Relaxed structures: Pnma Ca3AsN(001) on Fd-3m Si(110)

1 cell of Ca3AsN(001) on 3 of Si(110), with [100] along [1-1-2]; the film is strained by −0.6% and −0.9% in the plane and +0.6% along its normal. The learned potential PET-MAD placed the film on the substrate, for up to three pairs of terminations. DFT then relaxed up to 6 Å on each side of the interface, with the rest of the substrate held and the rest of the film rigid, and the same atoms of each slab alone.

The interface (14 As, 42 Ca, 6 H, 14 N and 72 Si atoms), relaxed in r2SCAN+rVV10:
148
Lattice="3.8403 5.431 0 -7.6806 5.431 0 0 0 60.48" pbc="T T F"
H 0.008 2.223 6.958
H -5.749 4.58 6.958
H -1.909 4.58 6.958
H 1.932 4.58 6.958
H -3.832 7.654 6.958
H 0.008 7.654 6.958
Si 0.008 1.355 8.174
Si -5.753 5.451 8.173
Si -1.913 5.451 8.173
Si 1.927 5.451 8.173
Si -3.832 6.786 8.174
Si 0.008 6.786 8.174
Si -3.835 2.723 10.074
Si 0.006 2.723 10.074
Si -5.754 4.077 10.072
Si -1.914 4.077 10.072
Si 1.927 4.077 10.072
Si -3.835 8.154 10.074
Si 0.004 1.359 11.986
Si -5.758 5.435 11.988
Si -1.918 5.435 11.988
Si 1.922 5.435 11.988
Si -3.836 6.79 11.986
Si 0.004 6.79 11.986
Si -3.84 2.716 13.901
Si 0 2.716 13.901
Si -5.76 4.073 13.901
Si -1.92 4.073 13.901
Si 1.92 4.073 13.901
Si -3.84 8.146 13.901
Si 0 1.358 15.821
Si -5.76 5.431 15.821
Si -1.92 5.431 15.821
Si 1.92 5.431 15.821
Si -3.84 6.789 15.821
Si 0 6.789 15.821
Si -3.84 2.716 17.741
Si 0 2.716 17.741
Si -5.76 4.073 17.741
Si -1.92 4.073 17.741
Si 1.92 4.073 17.741
Si -3.84 8.146 17.741
Si 0 1.358 19.661
Si -5.76 5.431 19.661
Si -1.92 5.431 19.661
Si 1.92 5.431 19.661
Si -3.84 6.789 19.661
Si 0 6.789 19.661
Si -3.84 2.716 21.581
Si 0 2.716 21.581
Si -5.76 4.073 21.581
Si -1.92 4.073 21.581
Si 1.92 4.073 21.581
Si -3.84 8.146 21.581
Si 0 1.358 23.502
Si -5.76 5.431 23.502
Si -1.92 5.431 23.502
Si 1.92 5.431 23.502
Si -3.84 6.789 23.502
Si 0 6.789 23.502
Si -3.851 2.739 25.426
Si -0.016 2.732 25.397
Si 1.89 4.094 25.41
Si -3.878 8.113 25.438
Si -1.949 9.502 25.435
Si -1.918 4.106 25.499
Si -0.093 1.462 27.344
Si 1.88 5.472 27.3
Si -3.82 6.749 27.41
Si -0.046 6.864 27.376
Si -6.024 5.3 27.454
Si -1.889 5.384 27.56
Si -3.446 8.824 28.602
Si -3.803 3.055 29.122
Si 2.076 4.034 29.136
Si 0.253 2.493 29.447
Si -1.729 3.997 29.615
Si -1.859 8.824 30.347
Ca -4.654 6.429 30.384
Ca 0.528 5.832 30.569
Ca 3.568 5.423 31.391
N -5.695 4.312 31.76
As -2.061 5.383 31.777
N 1.813 6.767 32.176
Ca -3.619 2.926 32.361
As -5.542 8.311 32.472
Ca -0.575 2.779 33.335
Ca -5.031 5.713 33.638
Ca -2.991 8.376 33.796
Ca 1.359 5.465 33.966
Ca -1.885 5.444 35.091
N -3.804 6.771 35.327
As -0.113 8.111 35.341
N -0.021 4.08 35.362
As -7.561 5.474 35.452
Ca 1.907 2.711 35.622
Ca -1.204 2.66 36.844
Ca -4.771 5.182 36.845
Ca 0.713 5.375 37.236
Ca -2.854 7.899 37.236
Ca 3.826 5.414 38.481
N -1.915 1.365 38.724
As 1.966 2.788 38.718
N -5.757 4.081 38.724
As -1.965 5.369 38.726
Ca -3.821 2.742 38.966
Ca -0.707 2.785 40.214
Ca -4.823 5.692 40.215
Ca 1.213 5.502 40.607
Ca -2.902 8.409 40.605
Ca -1.901 5.457 41.85
As 0.049 0.072 42.096
N 0.005 4.081 42.094
N -3.835 6.794 42.094
As -0.041 8.086 42.087
Ca 1.908 2.699 42.335
Ca -1.204 2.66 43.583
Ca -4.771 5.182 43.584
Ca 0.713 5.375 43.975
Ca -2.854 7.899 43.975
Ca 3.826 5.414 45.22
N -1.915 1.365 45.464
As 1.966 2.788 45.457
N -5.757 4.081 45.463
As -1.965 5.369 45.465
Ca -3.821 2.742 45.705
Ca -0.707 2.785 46.953
Ca -4.823 5.692 46.954
Ca 1.213 5.502 47.346
Ca -2.902 8.409 47.344
Ca -1.928 5.415 48.657
N 0.032 4.102 48.797
N -3.851 6.796 48.784
As -0.032 8.141 48.83
As -7.63 5.472 48.859
Ca 1.908 2.709 48.992
Ca -1.143 2.625 50.227
Ca -2.74 8.099 50.391
Ca -4.759 5.418 50.573
Ca 0.823 5.373 50.786
As -1.973 5.403 51.978
As -5.764 8.122 52.002
N -1.782 1.58 52.212
Ca -7.669 5.425 52.169
Ca -3.833 2.774 52.339
N -2.101 9.234 52.273
Ca -0.648 3.118 53.342
Ca -3.231 7.693 53.411

The strained slab of Pnma Ca3AsN(001) alone (14 As, 42 Ca and 14 N atoms), relaxed in r2SCAN+rVV10:
70
Lattice="3.8403 5.431 0 -7.6806 5.431 0 0 0 35.84" pbc="T T F"
Ca -4.533 6.029 6.596
Ca 0.528 5.117 6.67
N -5.67 4.465 7.713
Ca 3.732 5.485 7.678
Ca -3.949 2.837 7.837
N 1.675 6.671 7.785
As 1.874 2.859 8.013
As -2.019 5.57 7.995
Ca -0.917 2.885 9.235
Ca -3.026 8.273 9.444
Ca -5.028 5.583 9.605
Ca 1.042 5.641 9.776
Ca -2.006 5.549 11.01
As -0.146 8.224 11.125
As -0.062 0.116 11.156
N -0.127 4.158 11.192
N -3.928 6.894 11.203
Ca 1.825 2.835 11.358
Ca -1.31 2.756 12.668
Ca -4.877 5.278 12.669
Ca 0.608 5.471 13.06
Ca -2.959 7.995 13.06
Ca 3.72 5.51 14.305
N -2.021 1.461 14.549
As 1.861 2.884 14.542
N -5.863 4.177 14.548
As -2.071 5.465 14.55
Ca -3.927 2.838 14.79
Ca -0.812 2.881 16.038
Ca -4.929 5.788 16.039
Ca 1.107 5.598 16.431
Ca -3.008 8.505 16.429
Ca -2.007 5.553 17.674
As -0.057 0.168 17.92
N -0.1 4.177 17.918
N -3.941 6.89 17.919
As -0.147 8.182 17.911
Ca 1.802 2.795 18.159
Ca -1.31 2.756 19.407
Ca -4.877 5.278 19.408
Ca 0.608 5.471 19.799
Ca -2.959 7.995 19.799
Ca 3.72 5.51 21.044
N -2.021 1.461 21.288
As 1.861 2.884 21.281
N -5.863 4.177 21.287
As -2.071 5.465 21.289
Ca -3.927 2.838 21.529
Ca -0.812 2.881 22.777
Ca -4.929 5.788 22.778
Ca 1.107 5.598 23.17
Ca -3.008 8.505 23.168
Ca -2.034 5.51 24.481
N -0.073 4.198 24.621
N -3.957 6.892 24.608
As -0.056 0.137 24.683
As -0.138 8.237 24.654
Ca 1.802 2.804 24.817
Ca -1.249 2.721 26.051
Ca -2.846 8.194 26.215
Ca -4.865 5.514 26.397
Ca 0.717 5.469 26.61
As 1.811 2.787 27.826
As -2.079 5.499 27.802
Ca -0.094 0.089 27.993
N -1.888 1.676 28.036
N -2.206 9.33 28.097
Ca -3.938 2.87 28.163
Ca -0.754 3.213 29.166
Ca -3.337 7.788 29.235

The interface (14 As, 42 Ca, 6 H, 14 N and 72 Si atoms), relaxed in r2SCAN+rVV10:
148
Lattice="3.8403 5.431 0 -7.6806 5.431 0 0 0 60.48" pbc="T T F"
H 0.008 2.223 6.641
H -5.749 4.58 6.641
H -1.909 4.58 6.641
H 1.932 4.58 6.641
H -3.832 7.654 6.641
H 0.008 7.654 6.641
Si 0.008 1.355 7.858
Si -5.753 5.451 7.857
Si -1.913 5.451 7.857
Si 1.927 5.451 7.857
Si -3.832 6.786 7.858
Si 0.008 6.786 7.858
Si -3.835 2.723 9.757
Si 0.006 2.723 9.757
Si -5.754 4.077 9.756
Si -1.914 4.077 9.756
Si 1.927 4.077 9.756
Si -3.835 8.154 9.757
Si 0.004 1.359 11.67
Si -5.758 5.435 11.671
Si -1.918 5.435 11.671
Si 1.922 5.435 11.671
Si -3.836 6.79 11.67
Si 0.004 6.79 11.67
Si -3.84 2.716 13.584
Si 0 2.716 13.584
Si -5.76 4.073 13.584
Si -1.92 4.073 13.584
Si 1.92 4.073 13.584
Si -3.84 8.146 13.584
Si 0 1.358 15.505
Si -5.76 5.431 15.505
Si -1.92 5.431 15.505
Si 1.92 5.431 15.505
Si -3.84 6.789 15.505
Si 0 6.789 15.505
Si -3.84 2.716 17.425
Si 0 2.716 17.425
Si -5.76 4.073 17.425
Si -1.92 4.073 17.425
Si 1.92 4.073 17.425
Si -3.84 8.146 17.425
Si 0 1.358 19.345
Si -5.76 5.431 19.345
Si -1.92 5.431 19.345
Si 1.92 5.431 19.345
Si -3.84 6.789 19.345
Si 0 6.789 19.345
Si -3.84 2.716 21.265
Si 0 2.716 21.265
Si -5.76 4.073 21.265
Si -1.92 4.073 21.265
Si 1.92 4.073 21.265
Si -3.84 8.146 21.265
Si 0 1.358 23.185
Si -5.76 5.431 23.185
Si -1.92 5.431 23.185
Si 1.92 5.431 23.185
Si -3.84 6.789 23.185
Si 0 6.789 23.185
Si -3.862 2.731 25.092
Si 0.012 2.74 25.145
Si 1.925 4.102 25.1
Si -3.851 8.104 25.133
Si -1.94 9.511 25.069
Si -1.918 4.074 25.179
Si 1.871 5.559 26.938
Si -5.899 5.33 27.044
Si -0.099 6.873 27.043
Si -0.008 1.404 27.113
Si -3.799 6.729 27.109
Si -1.895 5.332 27.224
Si -3.219 8.924 28.167
Si 2.221 4.06 28.653
Si -3.999 2.83 28.926
Si 0.335 2.674 29.163
Si -1.938 3.837 29.27
Ca 0.33 5.577 29.945
Si -1.9 9.449 30.024
Ca -3.759 6.96 30.143
Ca 3.305 5.134 31.127
As 1.332 2.249 31.5
N -2.502 8.821 31.55
As -2.238 4.881 31.566
N 1.406 6.276 31.778
Ca -0.378 7.714 31.928
Ca -1.185 2.317 32.935
Ca -5.413 5.208 32.94
Ca 0.723 4.93 33.407
Ca -3.456 7.947 33.466
Ca -2.441 4.934 34.654
N -4.423 6.263 34.795
N -0.563 3.531 34.919
As 3.361 4.938 34.949
As -0.667 7.55 34.962
Ca 1.302 2.134 35.205
Ca -1.781 2.125 36.367
Ca -5.348 4.647 36.367
Ca 0.137 4.84 36.759
Ca -3.43 7.364 36.758
Ca 3.249 4.879 38.004
As 1.39 2.253 38.241
As -2.542 4.835 38.249
N 1.349 6.261 38.247
N -2.493 8.977 38.246
Ca -0.557 7.638 38.489
Ca -1.283 2.25 39.736
Ca -5.4 5.157 39.738
Ca 0.637 4.967 40.129
Ca -3.479 7.874 40.127
Ca -2.478 4.922 41.373
N -0.571 3.546 41.617
As 3.312 4.968 41.619
N -4.412 6.259 41.617
As -0.618 7.551 41.61
Ca 1.331 2.164 41.857
Ca -1.781 2.125 43.106
Ca -5.348 4.647 43.106
Ca 0.137 4.84 43.498
Ca -3.43 7.364 43.497
Ca 3.249 4.879 44.743
As 1.39 2.253 44.98
As -2.542 4.835 44.988
N 1.349 6.261 44.986
N -2.493 8.977 44.985
Ca -0.557 7.638 45.228
Ca -1.283 2.25 46.475
Ca -5.4 5.157 46.477
Ca 0.637 4.967 46.868
Ca -3.479 7.874 46.866
Ca -2.462 4.949 48.182
N -0.555 3.548 48.325
As 3.288 4.934 48.331
N -4.417 6.279 48.324
As -0.635 7.535 48.328
Ca 1.329 2.163 48.499
Ca -1.769 2.046 49.725
Ca -5.432 4.636 49.726
Ca 0.202 4.744 50.295
Ca -3.546 7.394 50.295
As 1.287 2.112 51.529
As -2.582 4.779 51.484
Ca 3.16 4.758 51.652
N 1.416 6.386 51.696
N -2.401 9.084 51.697
Ca -0.712 7.427 51.804
Ca -1.312 2.488 52.843
Ca -5.171 5.217 52.842

The strained slab of Pnma Ca3AsN(001) alone (14 As, 42 Ca and 14 N atoms), relaxed in r2SCAN+rVV10:
70
Lattice="3.8403 5.431 0 -7.6806 5.431 0 0 0 35.84" pbc="T T F"
Ca 0.178 5.438 6.694
Ca -3.651 8.146 6.693
Ca -0.399 0.536 7.724
N 1.302 6.989 7.819
N -2.563 9.722 7.819
Ca -4.286 3.185 7.88
As 1.467 3.175 8.035
As -2.404 5.848 7.987
Ca -1.325 3.216 9.255
Ca -5.246 5.987 9.256
Ca 0.665 5.908 9.798
Ca -3.369 8.759 9.797
Ca -2.429 5.811 11.024
As -0.468 0.437 11.187
N -0.546 4.42 11.194
N -4.369 7.122 11.195
As -0.542 8.48 11.16
Ca 1.35 3.009 11.362
Ca -1.741 2.998 12.673
Ca -5.308 5.521 12.673
Ca 0.177 5.714 13.065
Ca -3.39 8.237 13.064
Ca 3.29 5.753 14.31
As 1.43 3.127 14.546
As -2.502 5.708 14.554
N 1.389 7.135 14.553
N -2.453 9.851 14.552
Ca -4.358 3.081 14.794
Ca -1.243 3.124 16.042
Ca -5.36 6.031 16.044
Ca 0.677 5.841 16.435
Ca -3.439 8.748 16.433
Ca -2.437 5.796 17.679
As -0.488 0.411 17.924
N -0.531 4.419 17.923
N -4.372 7.133 17.923
As -0.578 8.425 17.916
Ca 1.371 3.038 18.163
Ca -1.741 2.998 19.412
Ca -5.308 5.521 19.412
Ca 0.177 5.714 19.804
Ca -3.39 8.237 19.803
Ca 3.29 5.753 21.049
As 1.43 3.127 21.286
As -2.502 5.708 21.294
N 1.389 7.135 21.292
N -2.453 9.851 21.291
Ca -4.358 3.081 21.533
Ca -1.243 3.124 22.781
Ca -5.36 6.031 22.783
Ca 0.677 5.841 23.174
Ca -3.439 8.748 23.172
Ca -2.422 5.823 24.488
As -0.512 0.376 24.637
N -0.515 4.422 24.631
N -4.377 7.152 24.63
As -0.595 8.409 24.634
Ca 1.369 3.037 24.805
Ca -1.728 2.919 26.031
Ca -5.392 5.51 26.032
Ca 0.242 5.617 26.601
Ca -3.506 8.268 26.601
As 1.327 2.985 27.835
As -2.542 5.653 27.79
N -2.384 1.829 28.002
N -6.201 4.527 28.003
Ca 3.201 5.631 27.958
Ca -0.672 8.301 28.11
Ca -1.272 3.362 29.148
Ca -5.131 6.091 29.148
